Relaxed crystal structures

ZrGe (P213), relaxed in r2SCAN:
{"group": "P2_13", "cell": {"a": 5.397}, "sites": [["Zr", "4a", 0.1466, 0.1466, 0.1466], ["Ge", "4a", 0.8395, 0.8395, 0.8395]]}

ThGe (Fm-3m), relaxed in r2SCANh:
{"group": "Fm-3m", "cell": {"a": 6.088}, "sites": [["Th", "4a", 0, 0, 0], ["Ge", "4b", 0.5, 0.5, 0.5]]}

Ba2RuGe3 (P-62m), relaxed in r2SCAN:
{"group": "P-62m", "cell": {"a": 11.94, "c": 4.183}, "sites": [["Ba", "3f", 0.2858, 0, 0], ["Ba", "3g", 0.6109, 0, 0.5], ["Ru", "1a", 0, 0, 0], ["Ru", "2c", "1/3", "2/3", 0], ["Ge", "3g", 0.8762, 0, 0.5], ["Ge", "6k", 0.7789, 0.3101, 0.5]]}

Ba2RuGe3 (P-62m), relaxed in r2SCAN:
{"group": "P-62m", "cell": {"a": 11.32, "c": 4.203}, "sites": [["Ba", "3f", 0.2929, 0, 0], ["Ba", "3f", 0.6256, 0, 0], ["Ru", "1a", 0, 0, 0], ["Ru", "2c", "1/3", "2/3", 0], ["Ge", "3g", 0.8668, 0, 0.5], ["Ge", "6k", 0.7882, 0.3155, 0.5]]}

ThGe (P63/mmc), relaxed in r2SCAN:
{"group": "P6_3/mmc", "cell": {"a": 5.115, "c": 6.072}, "sites": [["Th", "2c", "1/3", "2/3", 0.25], ["Ge", "2d", "1/3", "2/3", 0.75]]}

ThGe (I41md), relaxed in r2SCAN:
{"group": "I4_1md", "cell": {"a": 3.92, "c": 14.808}, "sites": [["Th", "4a", 0, 0, 0], ["Ge", "4a", 0, 0, 0.4103]]}

Pu4Ge3 (I-43d), relaxed in r2SCAN:
{"group": "I-43d", "cell": {"a": 8.796}, "sites": [["Pu", "16c", 0.0769, 0.0769, 0.0769], ["Ge", "12a", 0.375, 0, 0.25]]}
